Relaxed structures: Fm-3m LaSe(100) on P4/nmm Ba2OTe(001)

5 cells of LaSe(100) on 4 of Ba2OTe(001), with [031] along [100]; the film is strained by +4.8% and +4.8% in the plane and −1.7% along its normal. The learned potential PET-MAD placed the film on the substrate, for up to three pairs of terminations. DFT then relaxed up to 6 Å on each side of the interface, with the rest of the substrate held and the rest of the film rigid, and the same atoms of each slab alone.

The interface (32 Ba, 20 La, 16 O, 20 Se and 16 Te atoms), relaxed in r2SCAN+rVV10:
104
Lattice="10.0835 0 0 0 10.0835 0 0 0 43.2" pbc="T T F"
Ba 0.003 2.524 7.2
Ba 5.045 2.524 7.2
Ba 0.003 7.565 7.2
Ba 5.045 7.565 7.2
Te 2.523 0.003 7.522
Te 7.565 0.003 7.522
Te 2.523 5.045 7.522
Te 7.565 5.045 7.522
O 0.005 2.526 9.58
O 5.047 2.526 9.58
O 0.005 7.567 9.58
O 5.047 7.567 9.58
Ba 5.036 0 10.486
Ba 10.078 0 10.486
Ba 2.514 2.521 10.482
Ba 7.556 2.521 10.482
Ba 5.036 5.042 10.486
Ba 10.078 5.042 10.486
Ba 2.514 7.563 10.482
Ba 7.556 7.563 10.482
O 2.521 0 11.363
O 7.563 0 11.363
O 2.521 5.042 11.363
O 7.563 5.042 11.363
Te 0 2.521 13.447
Te 5.042 2.521 13.447
Te 0 7.563 13.447
Te 5.042 7.563 13.447
Ba 2.521 0 13.802
Ba 7.563 0 13.802
Ba 2.521 5.042 13.802
Ba 7.563 5.042 13.802
Ba 0 2.521 17.116
Ba 5.042 2.521 17.116
Ba 0 7.563 17.116
Ba 5.042 7.563 17.116
Te 2.521 0 17.47
Te 7.563 0 17.47
Te 2.521 5.042 17.47
Te 7.563 5.042 17.47
O 0 2.521 19.555
O 5.042 2.521 19.555
O 0 7.563 19.555
O 5.042 7.563 19.555
Ba 5.041 0.003 20.43
Ba 10.078 -0.001 20.429
Ba 2.527 2.504 20.442
Ba 7.564 2.52 20.43
Ba 10.061 5.035 20.446
Ba 5.059 5.051 20.443
Ba 2.511 7.583 20.446
Ba 7.56 7.57 20.429
O 7.558 0.005 21.23
O 2.517 0.003 21.338
O 7.557 5.048 21.339
O 2.52 5.041 21.381
Te 4.989 2.399 23.445
Te 9.949 2.578 23.435
Te 5.158 7.521 23.442
Te 0.047 7.691 23.433
Ba 7.561 0.004 23.669
Ba 2.518 5.038 23.713
Ba 2.512 0.004 23.766
Ba 7.554 5.052 23.766
Se 7.53 0.043 26.917
Se 1.669 1.989 26.881
Se 5.575 4.261 26.884
Se 9.42 5.918 26.875
Se 3.326 8.228 26.878
La 4.651 1.37 26.963
La 8.875 2.917 26.971
La 6.205 7.247 26.961
La 0.322 8.784 26.969
La 2.455 5.12 27.239
Se 4.516 1.065 29.935
La 1.508 2.097 29.932
Se 8.531 3.059 29.939
La 5.485 4.128 29.938
La 9.571 6.061 29.923
Se 6.51 7.129 29.936
La 3.44 8.094 29.928
Se 0.445 9.129 29.94
La 7.526 0.051 29.953
Se 2.488 5.091 30.081
Se 7.519 0.053 32.952
La 4.499 1.061 32.985
Se 1.469 2.07 32.952
La 8.532 3.078 32.985
Se 5.503 4.087 32.952
La 2.482 5.094 32.985
Se 9.536 6.103 32.952
La 6.515 7.111 32.985
Se 3.486 8.12 32.952
La 0.465 9.128 32.985
La 7.522 0.049 35.802
La 1.472 2.065 35.802
La 5.505 4.082 35.802
La 9.539 6.099 35.802
La 3.488 8.116 35.802
Se 4.5 1.059 36.069
Se 8.534 3.076 36.069
Se 2.483 5.093 36.069
Se 6.517 7.109 36.069
Se 0.467 9.126 36.069

The strained slab of Fm-3m LaSe(100) alone (20 La and 20 Se atoms), relaxed in r2SCAN+rVV10:
40
Lattice="10.0835 0 0 0 10.0835 0 0 0 22.4" pbc="T T F"
Se 7.52 0.06 6.56
Se 1.47 2.077 6.56
Se 5.503 4.093 6.56
Se 9.536 6.11 6.56
Se 3.486 8.127 6.56
La 4.494 1.068 6.834
La 8.527 3.084 6.834
La 2.477 5.101 6.834
La 6.51 7.118 6.834
La 0.46 9.135 6.834
La 7.518 0.061 9.67
Se 4.493 1.069 9.714
La 1.468 2.078 9.67
Se 8.526 3.086 9.714
La 5.501 4.094 9.67
Se 2.476 5.103 9.714
La 9.535 6.111 9.67
Se 6.509 7.119 9.714
La 3.485 8.128 9.67
Se 0.459 9.136 9.714
Se 7.515 0.061 12.672
La 4.494 1.069 12.706
Se 1.465 2.078 12.672
La 8.528 3.086 12.706
Se 5.498 4.095 12.672
La 2.478 5.102 12.706
Se 9.532 6.111 12.672
La 6.511 7.119 12.706
Se 3.482 8.128 12.672
La 0.461 9.136 12.706
La 7.518 0.057 15.523
La 1.467 2.073 15.523
La 5.501 4.09 15.523
La 9.534 6.107 15.523
La 3.484 8.123 15.523
Se 4.496 1.067 15.789
Se 8.529 3.084 15.789
Se 2.479 5.101 15.789
Se 6.513 7.117 15.789
Se 0.463 9.134 15.789
